Relaxed surfaces of Sc3Rh3SiP2 (P-62m)

Miller indices refer to the conventional cell with roughly a = 6.5 Å, c = 3.7 Å. A slab's termination, or an adsorbate's site, needn't be the most stable one. Unless it was free, the lattice is the bulk crystal's, which may come from another functional.

A (11-21) slab (10 P, 15 Rh, 15 Sc and 5 Si atoms), relaxed in r2SCAN with the first 15 atoms held:
45
Lattice="7.4968 0 0 -0.9297 7.4389 0 0 0 25.9567" pbc="T T F"
Sc 5.874 3.067 10.952
Sc 2.315 6.209 10.952
P 3.748 1.415 11.143
P 0.94 3.895 11.143
Si 0 0 12.37
Rh 4.931 5.586 12.359
Sc 3.066 3.473 12.751
Rh 2.332 0.537 12.989
Rh 0.244 2.38 12.989
Sc 5.124 0.899 13.407
Sc 0.257 5.196 13.407
P 5.627 3.544 13.597
P 2.819 6.024 13.597
Rh 0.244 0.276 14.814
Si 1.879 2.129 14.825
Si 3.147 3.564 7.437
Rh 1.584 1.794 7.808
Sc 5.916 6.702 7.967
Rh 5.317 3.881 8.334
Rh 3.192 5.757 8.334
Sc 4.062 1.131 8.454
P 6.617 1.844 8.529
Sc 0.619 4.171 8.454
P 1.009 6.795 8.529
Rh 3.003 3.401 9.952
Si 4.685 5.306 10.035
Sc 1.174 1.33 10.28
Rh 5.873 0.266 10.501
Rh -0.464 5.861 10.501
Sc 4.893 5.542 15.277
Rh 4.196 2.672 15.478
Rh 2.131 4.495 15.478
Sc 7.023 2.992 15.854
Sc 2.098 7.34 15.854
P 5.63 0.692 15.998
P -0.011 5.672 15.998
Rh 2.067 2.341 17.258
Si 3.67 4.157 17.447
Sc 0.118 0.133 17.746
Rh 5.995 4.643 17.662
Rh 3.864 6.525 17.662
Sc 4.874 1.843 18.256
Sc 1.225 5.065 18.256
P 2.731 0.244 18.476
P -0.096 2.74 18.476

A (20-21) slab (20 P, 30 Rh, 30 Sc and 10 Si atoms), relaxed in r2SCAN:
90
Lattice="6.4895 0 0 0 18.7547 0 0 0 26.1473" pbc="T T F"
Rh 1.626 17.483 7.911
P 3.263 2.824 8.164
P 0.028 12.16 8.158
Sc 1.229 14.589 8.217
Sc 4.464 5.209 8.265
Sc 3.7 0.151 8.543
Si 6.443 0.273 8.501
Sc 0.485 9.535 8.58
Si 3.217 9.61 8.553
Rh 5.59 2.559 8.77
Rh 2.34 11.883 8.787
P 3.313 16.097 8.78
Rh 5.631 16.66 8.808
Sc 1.346 4.489 8.892
P 0.008 6.794 8.862
Rh 2.451 7.334 8.868
Sc 4.578 13.798 8.885
Rh 1.612 1.591 9.665
Rh 4.866 10.908 9.672
Sc 4.597 8.004 10.39
Sc 1.356 17.381 10.432
P 3.257 5.65 10.497
P 0.002 15.016 10.468
Rh 5.722 0.65 10.847
Si 0.068 3.03 10.835
Sc 3.802 3.022 10.786
Rh 5.701 5.352 10.84
Sc 0.55 12.391 10.784
Rh 2.456 14.694 10.787
Rh 2.46 9.996 10.865
Si 3.294 12.367 10.859
P 3.269 0.388 11.194
Sc 1.353 7.416 11.2
P 0.023 9.764 11.204
Sc 4.621 16.807 11.164
Rh 4.867 13.896 11.924
Rh 1.622 4.537 11.952
Sc 1.383 1.583 12.697
P 3.285 8.622 12.724
Sc 4.644 10.949 12.714
P 0.03 18.01 12.728
Rh 5.71 3.654 13.022
Rh 2.467 13.061 13.046
Si 3.257 15.398 13.036
Si 0.012 5.998 13.112
Sc 3.79 6.01 13.087
Rh 5.712 8.334 13.102
Sc 0.545 15.385 13.06
Rh 2.465 17.742 13.126
Sc 4.628 1.058 13.45
P 3.274 3.385 13.419
Sc 1.399 10.446 13.433
P 0.041 12.774 13.423
Rh 1.622 7.499 14.223
Rh 4.867 16.859 14.196
P 3.267 11.632 14.943
Sc 4.598 13.98 14.947
P 0.024 2.252 14.954
Sc 1.376 4.589 14.983
Rh 2.477 1.99 15.3
Si 0.049 9.029 15.288
Rh 5.705 11.399 15.282
Rh 2.456 16.043 15.307
Si 3.313 18.366 15.313
Rh 5.701 6.701 15.36
Sc 3.795 9.004 15.363
Sc 0.557 18.373 15.361
Sc 4.6 4.015 15.716
P 3.246 6.38 15.679
P 0.012 15.746 15.651
Sc 1.352 13.392 15.757
Rh 4.857 1.05 16.483
Rh 1.621 10.487 16.475
Rh 2.386 4.736 17.339
Sc 1.334 7.597 17.262
Rh 5.696 14.062 17.28
P 3.253 14.601 17.285
Sc 4.591 16.907 17.256
Rh 2.345 0.082 17.377
P 0.068 5.298 17.368
Rh 5.585 9.512 17.36
Si 3.198 2.367 17.646
Sc 0.455 2.49 17.604
Si 6.462 11.785 17.594
Sc 3.73 11.86 17.567
Sc 4.474 6.806 17.93
Sc 1.219 16.186 17.883
P 3.273 9.236 17.989
P 0.019 18.572 17.984
Rh 4.871 3.912 18.236

A (10-10) slab (6 P, 9 Rh, 9 Sc and 3 Si atoms), relaxed in r2SCAN:
27
Lattice="3.7533 0 0 0 6.4895 0 0 0 30.8881" pbc="T T F"
Sc 0 5.093 7.541
P 1.877 3.269 7.888
Rh 1.877 0.844 8.497
Sc 0 2.74 9.731
Si 0 0.037 9.809
Rh 1.877 4.901 9.817
Rh 1.877 0.798 11.273
P 1.877 3.244 11.679
Sc 0 5.126 12.179
Sc 0 1.865 13.059
P 1.877 6.462 13.584
Rh 1.877 4.027 14.057
Rh 1.877 1.619 15.444
Si 0 3.216 15.444
Sc 0 5.96 15.444
Rh 1.877 4.027 16.831
P 1.877 6.462 17.304
Sc 0 1.865 17.829
Sc 0 5.126 18.709
P 1.877 3.244 19.21
Rh 1.877 0.798 19.615
Si 0 0.037 21.079
Rh 1.877 4.901 21.071
Sc 0 2.74 21.157
Rh 1.877 0.844 22.392
P 1.877 3.269 23.001
Sc 0 5.093 23.347

A (20-21) slab (10 P, 15 Rh, 15 Sc and 5 Si atoms), relaxed in r2SCAN with the first 16 atoms held:
45
Lattice="6.4895 0 0 3.2448 9.3773 0 0 0 25.3975" pbc="T T F"
Rh 1.608 1.502 11.199
P 3.245 5.63 11.949
Sc 4.615 7.955 11.975
Rh 5.685 0.668 12.314
Sc 3.748 3.005 12.324
Si 6.49 3.005 12.324
Rh 5.685 5.341 12.334
P 3.245 0.379 12.699
Sc 7.86 7.432 12.673
Rh 1.608 4.507 13.449
Sc 1.371 1.582 14.224
P 3.245 8.634 14.198
Rh 5.685 3.672 14.563
Sc 3.748 6.009 14.573
Si 6.49 6.009 14.573
Rh 5.685 8.346 14.583
P 6.475 9.167 7.424
Sc 4.441 2.18 7.513
Sc 6.948 6.538 7.828
Si 3.187 6.616 7.802
Rh 8.805 8.91 8.039
P 6.471 3.781 8.099
Rh 2.427 4.326 8.102
Sc 1.312 1.462 8.164
Rh 4.835 7.914 8.92
Sc 4.572 4.989 9.631
P 3.231 2.637 9.736
Sc 3.77 0.013 10.054
Rh 5.679 2.314 10.068
Rh 8.914 7.008 10.104
Si 3.272 9.37 10.115
Sc 7.817 4.415 10.421
P 6.476 6.763 10.445
P 3.23 3.379 14.909
Sc 4.572 1.003 14.98
Rh 8.078 7.425 15.727
Sc 7.805 4.571 16.516
Rh 2.369 1.74 16.589
P 6.532 2.283 16.589
Rh 5.557 6.485 16.648
Si 6.431 8.748 16.919
Sc 3.68 8.867 16.854
Sc 4.448 3.791 17.169
P 3.252 6.2 17.225
Rh 4.848 0.923 17.507

A (21-31) slab (12 P, 18 Rh, 18 Sc and 6 Si atoms), relaxed in r2SCAN with the first 20 atoms held:
54
Lattice="7.4968 0 0 0.9494 9.8773 0 0 0 25.4182" pbc="T T F"
Sc 5.124 1.129 10.573
Sc 4.945 6.13 11.147
P 4.698 8.811 11.333
Sc 2.136 7.962 11.354
Si 1.879 2.672 11.641
Rh 2.123 5.131 11.649
P 7.507 6.41 11.949
Rh 0.244 0.875 12.091
Rh 4.211 3.346 12.108
Sc 7.003 3.8 12.422
Sc 6.824 8.802 12.996
Sc 3.066 0.757 13.203
P 5.627 1.606 13.182
Si 3.758 5.344 13.49
Rh 4.002 7.803 13.498
P 1.889 9.081 13.798
Rh 2.123 3.546 13.94
Rh 6.09 6.017 13.956
Sc 1.385 6.472 14.271
Sc 0.257 1.596 14.845
Sc 1.171 0.856 7.593
Sc 5.873 2.91 7.693
P 0.874 3.401 7.691
Si 6.808 7.502 7.888
Rh 5.947 0.025 8.164
P 3.796 1.14 8.171
Rh 5.256 5.709 8.623
Rh 1.524 8.062 8.61
Sc 4.327 8.399 8.673
Sc 3.046 3.537 9.187
Sc 7.803 5.368 9.369
P 2.871 6.197 9.382
Rh 7.683 2.423 9.842
Si 7.48 -0.001 9.905
P 5.636 3.746 10.125
Rh 2.337 0.687 10.255
Rh 6.738 8.029 10.309
Sc 4.929 3.457 15.022
P 7.516 4.267 14.997
Rh 4.957 0.627 15.315
Si 5.587 8.013 15.348
P 2.827 1.879 15.56
Rh 3.984 6.208 15.789
Rh 7.905 8.631 15.764
Sc 3.195 9.098 16.271
Sc 2.044 4.175 16.788
Sc 6.747 6.004 16.871
P 1.804 6.845 16.858
Rh 6.633 3.05 16.959
Si 6.591 0.628 17.299
Rh 1.39 1.456 17.336
P 4.63 4.451 17.48
Rh 5.691 8.983 17.504
Sc 4.134 1.82 17.82

A (21-30) slab (10 P, 15 Rh, 15 Sc and 5 Si atoms), relaxed in r2SCAN with the first 14 atoms held:
45
Lattice="3.7533 0 0 0 17.1697 0 0 0 24.8129" pbc="T T F"
Sc 0 8.966 10.661
Si 0 0 10.99
P 1.877 13.49 11.698
Sc 0 2.59 11.888
Rh 1.877 7.348 12.062
P 1.877 9.811 12.406
Sc 0 11.746 12.547
Rh 1.877 0.304 12.569
Rh 1.877 4.613 12.588
Sc 0 15.098 12.785
Si 0 6.132 13.115
P 1.877 2.453 13.823
Sc 0 8.722 14.012
Rh 1.877 13.48 14.186
P 1.877 1.245 7.621
Sc 0 7.33 7.742
Rh 1.877 12.292 8.03
P 1.877 14.708 8.243
Sc 0 16.631 8.183
Sc 0 2.942 8.346
Rh 1.877 5.293 8.46
Rh 1.877 9.432 8.5
Si 0 10.913 8.534
P 1.877 7.366 9.62
Sc 0 13.524 9.697
Rh 1.877 1.228 10.028
P 1.877 3.617 10.262
Sc 0 5.574 10.398
Rh 1.877 11.327 10.498
Rh 1.877 15.644 10.536
Sc 0 0.681 14.646
P 1.877 15.888 14.576
Rh 1.877 6.465 14.679
Rh 1.877 10.697 14.727
Sc 0 4.056 14.999
Si 0 12.37 15.229
P 1.877 8.578 16.041
Rh 1.877 2.473 16.344
Sc 0 14.897 16.345
P 1.877 4.947 16.684
Rh 1.877 16.951 16.693
Sc 0 6.746 16.751
Rh 1.877 12.437 16.77
Sc 0 10.404 16.994
Si 0 1.28 17.234

A (11-20) slab (8 P, 12 Rh, 12 Sc and 4 Si atoms), relaxed in r2SCAN with the first 13 atoms held:
36
Lattice="3.7533 0 0 0 11.2402 0 0 0 27.0465" pbc="T T F"
Si 0 0 11.499
P 1.877 3.747 11.499
P 1.877 7.493 11.499
Sc 0 5.62 12.002
Sc 0 2.374 12.869
Sc 0 8.866 12.869
Rh 1.877 0 13.107
Rh 1.877 4.227 13.94
Rh 1.877 7.013 13.94
P 1.877 1.873 14.744
Si 0 5.62 14.744
P 1.877 9.367 14.744
Sc 0 0 15.247
Rh 1.877 4.181 7.676
Rh 1.877 7.059 7.676
Si 0 5.62 7.954
P 1.877 1.862 8.323
P 1.877 9.378 8.323
Sc 0 0 8.632
Sc 0 3.285 9.551
Sc 0 7.955 9.551
Rh 1.877 5.62 9.897
Rh 1.877 1.403 10.75
Rh 1.877 9.838 10.75
Sc 0 3.247 16.135
Sc 0 7.993 16.135
Rh 1.877 5.62 16.424
Rh 1.877 1.456 17.166
Rh 1.877 9.784 17.166
Si 0 0 17.915
P 1.877 3.712 18.118
P 1.877 7.528 18.118
Sc 0 5.62 18.404
Sc 0 2.154 19.414
Sc 0 9.086 19.414
Rh 1.877 0 19.484

A (31-40) slab (14 P, 21 Rh, 21 Sc and 7 Si atoms), relaxed in r2SCAN with the first 22 atoms held:
63
Lattice="3.7533 0 0 0 23.3984 0 0 0 25.8277" pbc="T T F"
P 1.877 2.7 11.207
Rh 1.877 11.038 11.34
Rh 1.877 6.746 11.713
Si 0 12.599 11.726
Sc 0 4.399 12.143
Rh 1.877 20.014 12.126
Sc 0 1.04 12.21
P 1.877 22.498 12.246
Sc 0 15.26 12.385
P 1.877 8.999 12.765
Rh 1.877 17.338 12.899
Rh 1.877 13.045 13.271
Si 0 18.899 13.285
Rh 1.877 2.915 13.685
Sc 0 10.698 13.701
P 1.877 5.4 13.805
Sc 0 7.339 13.769
Sc 0 21.56 13.943
P 1.877 15.299 14.324
Rh 1.877 0.239 14.457
Si 0 1.8 14.844
Rh 1.877 19.345 14.83
Rh 1.877 1.21 7.618
P 1.877 3.635 7.6
Sc 0 5.459 7.645
Sc 0 19.613 7.816
P 1.877 13.58 8.247
Si 0 23.279 8.2
Rh 1.877 21.797 8.351
Rh 1.877 17.672 8.727
Sc 0 15.327 8.823
Sc 0 11.846 8.943
Rh 1.877 7.421 9.077
P 1.877 9.902 9.094
Sc 0 2.532 9.209
P 1.877 19.848 9.688
Rh 1.877 4.756 9.825
Rh 1.877 0.462 10.193
Si 0 6.335 10.166
Sc 0 21.593 10.492
Sc 0 18.129 10.63
Sc 0 9.002 10.717
Rh 1.877 13.744 10.652
P 1.877 16.152 10.673
Rh 1.877 9.215 15.196
Sc 0 13.611 15.309
P 1.877 11.652 15.399
Sc 0 16.994 15.355
Sc 0 4.426 15.591
Rh 1.877 6.522 15.972
P 1.877 21.615 15.967
Rh 1.877 2.223 16.359
Si 0 8.153 16.403
Sc 0 0.083 16.799
Rh 1.877 15.528 16.836
Sc 0 19.827 16.846
P 1.877 18.023 16.961
Sc 0 10.779 17.234
Rh 1.877 12.877 17.427
P 1.877 4.487 17.499
Si 0 14.412 17.837
Rh 1.877 8.434 17.871
Sc 0 6.208 18.279

A (31-40) slab (14 P, 21 Rh, 21 Sc and 7 Si atoms), relaxed in r2SCAN with the first 26 atoms held:
63
Lattice="3.7533 0 0 0 23.3984 0 0 0 27.3864" pbc="T T F"
Rh 1.877 6.746 11.713
Si 0 12.599 11.726
Sc 0 4.399 12.143
Rh 1.877 20.014 12.126
Sc 0 1.04 12.21
P 1.877 22.498 12.246
Sc 0 15.26 12.385
P 1.877 8.999 12.765
Rh 1.877 17.338 12.899
Rh 1.877 13.045 13.271
Si 0 18.899 13.285
Rh 1.877 2.915 13.685
Sc 0 10.698 13.701
P 1.877 5.4 13.805
Sc 0 7.339 13.769
Sc 0 21.56 13.943
P 1.877 15.299 14.324
Rh 1.877 0.239 14.457
Si 0 1.8 14.844
Rh 1.877 19.345 14.83
Rh 1.877 9.214 15.244
Sc 0 13.639 15.328
Sc 0 16.998 15.26
P 1.877 11.699 15.363
Sc 0 4.461 15.502
P 1.877 21.599 15.883
Rh 1.877 1.247 7.649
P 1.877 3.671 7.571
Sc 0 5.499 7.626
Si 0 23.336 8.325
Rh 1.877 21.874 8.449
Rh 1.877 7.437 9.067
P 1.877 9.932 9.077
Sc 0 2.604 9.206
Sc 0 11.793 9.173
P 1.877 19.805 9.686
Rh 1.877 4.767 9.803
Rh 1.877 0.471 10.193
Si 0 6.331 10.162
Sc 0 18.076 10.514
Sc 0 21.51 10.494
Rh 1.877 13.705 10.641
Sc 0 8.975 10.743
P 1.877 16.16 10.708
P 1.877 2.71 11.21
Rh 1.877 11.035 11.349
Rh 1.877 6.549 16.011
Rh 1.877 2.236 16.349
Si 0 8.107 16.44
Sc 0 0.057 16.781
Rh 1.877 15.533 16.761
Sc 0 19.889 16.763
P 1.877 17.985 17.017
Sc 0 10.719 17.144
P 1.877 4.478 17.464
Rh 1.877 12.78 17.545
Rh 1.877 8.562 17.913
Si 0 14.301 17.955
Sc 0 6.143 18.267
Sc 0 16.815 18.707
P 1.877 10.773 19.066
Rh 1.877 14.828 19.386
Sc 0 12.44 19.883

A (21-31) slab (12 P, 18 Rh, 18 Sc and 6 Si atoms), relaxed in r2SCAN with the first 22 atoms held:
54
Lattice="7.4968 0 0 0.9494 9.8773 0 0 0 25.7051" pbc="T T F"
P 5.627 1.606 10.839
Sc 3.066 0.757 10.86
Si 3.758 5.344 11.147
Rh 4.002 7.803 11.155
P 1.889 9.081 11.455
Rh 2.123 3.546 11.597
Rh 6.09 6.017 11.614
Sc 1.385 6.472 11.928
Sc 0.257 1.596 12.502
Sc 4.945 3.429 12.709
P 7.507 4.278 12.688
Rh 4.931 0.597 13.004
Si 5.637 8.015 12.996
P 2.819 1.876 13.304
Rh 4.002 6.218 13.446
Rh 7.969 8.689 13.462
Sc 3.264 9.144 13.777
Sc 2.136 4.268 14.351
P 1.889 6.95 14.537
Sc 6.824 6.1 14.558
Si 6.567 0.81 14.845
Rh 6.811 3.269 14.853
Si 0.164 0.246 7.414
Rh 7.678 2.546 7.71
P 5.641 3.753 7.828
Rh 2.371 0.672 8.171
Sc 5.136 1.206 8.229
Rh 7.089 8.505 8.16
Sc 5.051 6.104 8.755
P 4.716 8.775 8.87
Sc 2.157 8.063 8.985
Si 2.074 2.832 9.108
Rh 2.166 5.272 9.452
P 7.563 6.436 9.533
Rh 4.255 3.389 9.827
Rh 0.247 0.925 9.851
Sc 7.137 3.83 10.038
Sc 6.817 8.798 10.643
P 4.7 4.544 15.113
Rh 5.843 8.841 15.296
Rh 1.388 1.463 15.371
Sc 4.2 1.915 15.586
Sc 3.872 6.779 16.31
Sc 1.155 8.704 16.415
P 3.745 9.52 16.398
Rh 1.073 5.869 16.538
Si 0.841 3.522 16.785
Rh 3.19 3.938 16.967
Rh 6.763 1.634 17.114
P 6.531 7.157 17.095
Sc 5.919 4.488 17.448
Sc 5.957 9.648 17.894
Sc 2.021 1.52 18.058
P 4.592 2.306 18.244

A (11-22) slab (14 P, 21 Rh, 21 Sc and 7 Si atoms), relaxed in r2SCAN with the first 24 atoms held:
63
Lattice="7.4968 0 0 0 11.2402 0 0 0 26.7057" pbc="T T F"
Rh 7.044 0 11.252
Rh 6.324 4.227 11.669
Rh 6.324 7.013 11.669
Si 1.879 0 12.071
P 5.627 1.873 12.071
P 5.627 9.367 12.071
Sc 1.443 5.62 12.324
Sc 0.693 2.374 12.758
Sc 0.693 8.866 12.758
Rh 4.235 5.62 12.877
Rh 3.515 1.393 13.293
Rh 3.515 9.848 13.293
P 2.819 3.747 13.696
Si 6.567 5.62 13.696
P 2.819 7.493 13.696
Sc 6.131 0 13.948
Sc 5.381 3.246 14.382
Sc 5.381 7.994 14.382
Rh 1.427 0 14.501
Rh 0.706 4.227 14.918
Rh 0.706 7.013 14.918
Si 3.758 0 15.32
P 0.01 1.873 15.32
P 0.01 9.367 15.32
Sc 2.538 0 7.721
Rh 5.3 0 8.483
P 3.708 1.977 8.732
Rh 4.549 4.225 8.734
Rh 4.549 7.015 8.734
P 3.708 9.263 8.732
Si 0.101 0 8.795
Sc 7.034 5.62 9.158
Sc 6.287 2.356 9.506
Sc 6.287 8.884 9.506
Rh 2.312 5.62 9.829
Rh 1.634 1.39 10.07
Rh 1.634 9.85 10.07
P 0.922 3.718 10.367
P 0.922 7.523 10.367
Si 4.683 5.62 10.549
Sc 4.216 0 10.698
Sc 3.475 3.245 11.106
Sc 3.475 7.995 11.106
Sc 3.263 5.62 15.605
Sc 2.584 2.373 15.999
Sc 2.584 8.867 15.999
Rh 6.122 5.62 16.118
Rh 5.389 1.4 16.569
Rh 5.389 9.84 16.569
P 4.744 3.824 16.99
Si 0.824 5.62 16.986
P 4.744 7.416 16.99
Sc 0.386 0 17.252
Sc 7.268 3.208 17.547
Sc 7.268 8.032 17.547
Rh 3.148 0 17.625
Rh 2.428 4.158 17.851
Rh 2.428 7.083 17.851
Si 5.415 0 18.583
P 1.76 1.864 18.58
P 1.76 9.376 18.58
Sc 4.147 2.313 19.004
Sc 4.147 8.927 19.004

A (10-11) slab (16 P, 24 Rh, 24 Sc and 8 Si atoms), relaxed in r2SCAN:
72
Lattice="6.4895 0 0 0 13.5163 0 0 0 27.385" pbc="T T F"
Sc 4.606 9.044 7.84
Sc 1.397 2.148 7.905
Rh 1.656 12.812 7.879
P 3.15 10.97 8.372
P 6.462 4.186 8.491
Rh 5.603 11.511 8.602
Rh 2.386 4.832 8.735
Si 3.381 6.932 8.847
Si 6.397 0.185 8.998
Sc 3.725 0.039 9.061
Sc 0.557 6.741 9.101
P 3.332 2.635 9.501
P 0.082 9.346 9.456
Rh 2.458 8.994 9.793
Rh 5.697 2.256 9.88
Sc 4.612 4.873 10.283
Sc 1.326 11.616 10.293
Rh 1.609 1.085 10.618
Rh 4.876 7.826 10.601
Sc 4.581 10.787 10.792
Sc 1.351 4.022 10.871
Rh 2.452 6.618 11.241
Rh 5.705 13.421 11.359
P 0.001 6.247 11.637
P 3.256 12.995 11.636
Sc 3.735 2.093 12.149
Sc 0.516 8.845 12.116
Si 3.206 8.785 12.112
Si 6.471 2.075 12.18
P 6.477 11.435 12.636
P 3.258 4.689 12.654
Rh 5.678 4.287 12.915
Rh 2.425 11.023 12.888
Sc 1.369 0.102 13.444
Sc 4.63 6.862 13.472
Rh 4.843 9.85 13.629
Rh 1.598 3.161 13.756
Sc 1.385 6.15 13.913
Sc 4.614 12.91 13.941
Rh 5.67 1.988 14.497
Rh 2.434 8.724 14.47
P 3.232 1.576 14.749
P 0.014 8.322 14.731
Sc 0.49 10.919 15.236
Si 3.226 10.936 15.205
Sc 3.761 4.167 15.269
Si 6.451 4.226 15.273
P 0.011 0.017 15.749
P 3.245 6.764 15.748
Rh 2.461 13.107 16.026
Rh 5.697 6.393 16.144
Sc 4.596 8.99 16.514
Sc 1.337 2.225 16.593
Rh 1.631 5.186 16.784
Rh 4.854 11.926 16.767
Sc 4.571 1.396 17.092
Sc 1.367 8.139 17.102
Rh 2.453 10.756 17.505
Rh 5.703 4.018 17.592
P 3.327 3.665 17.929
P 0.088 10.376 17.884
Sc 3.802 6.271 18.284
Sc 0.48 12.973 18.324
Si 3.153 12.826 18.387
Si 0.136 6.08 18.538
Rh 5.631 8.18 18.65
Rh 2.359 1.5 18.783
P 3.218 8.825 18.894
P 6.395 2.042 19.013
Rh 4.901 0.2 19.506
Sc 1.362 3.967 19.545
Sc 4.642 10.864 19.48

A (30-31) slab (14 P, 21 Rh, 21 Sc and 7 Si atoms), relaxed in r2SCAN with the first 24 atoms held:
63
Lattice="6.4895 0 0 3.2448 12.5845 0 0 0 26.6332" pbc="T T F"
Rh 5.685 9.018 11.232
Sc 7.86 11.135 11.193
Sc 3.748 6.716 11.64
Si 6.49 6.716 11.64
Rh 5.685 4.415 12.048
Sc 1.371 2.298 12.088
P 6.49 0.006 12.479
P 3.245 4.201 12.479
Rh 8.098 8.396 12.479
Sc 4.615 1.909 12.869
Rh 5.685 12.376 12.909
Sc 3.748 10.075 13.317
Si 6.49 10.075 13.317
Rh 5.685 7.774 13.725
Sc 7.86 5.656 13.764
P 6.49 3.364 14.155
P 3.245 7.559 14.155
Rh 8.098 11.754 14.155
Sc 4.615 5.267 14.545
Rh 2.441 3.149 14.585
Sc 0.504 0.848 14.993
Si 3.245 0.848 14.993
Sc 7.86 9.014 15.441
Rh 5.685 11.132 15.401
P 3.196 2.606 7.483
Sc 1.422 4.423 7.931
Rh 4.837 11.157 7.852
Rh 5.541 2.468 8.077
Si 6.438 0.236 8.198
Sc 3.664 0.105 8.25
Sc 4.526 8.399 8.709
Rh 8.866 10.529 8.902
P 6.543 10.024 9.002
P 3.287 6.005 9.054
Rh 1.577 1.747 9.179
Sc 7.826 7.794 9.479
Rh 5.672 5.76 9.589
Sc 3.787 3.447 9.927
Si 6.501 3.434 9.995
Rh 5.685 1.072 10.419
Sc 4.58 11.554 10.363
P 3.236 0.853 10.806
Rh 1.616 5.104 10.761
P 3.241 9.233 10.831
P 6.47 6.711 15.817
P 3.252 10.914 15.81
Rh 4.855 2.469 15.876
Rh 2.415 6.483 16.185
Sc 4.581 8.612 16.307
Si 3.247 4.145 16.638
Sc 7.024 4.127 16.706
Rh 2.423 1.785 17.045
Sc 7.832 12.326 17.144
Rh 4.82 5.876 17.46
P 6.514 1.572 17.577
P 6.49 10.076 17.594
Rh 8.924 9.55 17.705
Sc 4.539 11.808 17.873
Sc 6.925 7.446 18.342
Si 3.183 7.346 18.366
Rh 2.282 5.121 18.549
Sc 4.658 3.162 18.694
P 6.427 4.988 19.152

A (10-11) slab (8 P, 12 Rh, 12 Sc and 4 Si atoms), relaxed in r2SCAN with the first 14 atoms held:
36
Lattice="6.4895 0 0 3.2448 6.7582 0 0 0 27.1428" pbc="T T F"
Rh 8.93 6.642 11.345
P 6.49 6.243 11.612
Sc 3.748 2.084 12.132
Si 6.49 2.084 12.132
P 3.245 4.685 12.652
Rh 5.685 4.285 12.919
Sc 1.371 0.11 13.45
Rh 1.608 3.127 13.692
Sc 7.86 6.143 13.935
Rh 5.685 1.969 14.466
P 3.245 1.569 14.733
Sc 3.748 4.169 15.253
Si 6.49 4.169 15.253
P 6.49 0.011 15.773
Sc 1.395 2.062 7.856
Rh 4.91 5.961 7.858
P 6.44 4.127 8.368
Rh 2.364 4.685 8.568
Si 6.406 0.116 8.984
Sc 6.967 6.737 9.028
P 3.325 2.587 9.486
Rh 5.703 2.217 9.817
Sc 4.593 4.829 10.293
Rh 1.605 1.068 10.604
Sc 7.848 4.034 10.787
Rh 5.699 6.368 16.121
Sc 1.35 2.206 16.544
Rh 8.122 5.171 16.783
Sc 4.589 1.374 17.096
Rh 5.694 3.991 17.547
P 3.33 3.633 17.933
Sc 3.811 6.22 18.277
Si 6.623 6.046 18.52
Rh 2.379 1.388 18.659
P 6.409 1.987 18.911
Sc 7.831 3.907 19.497
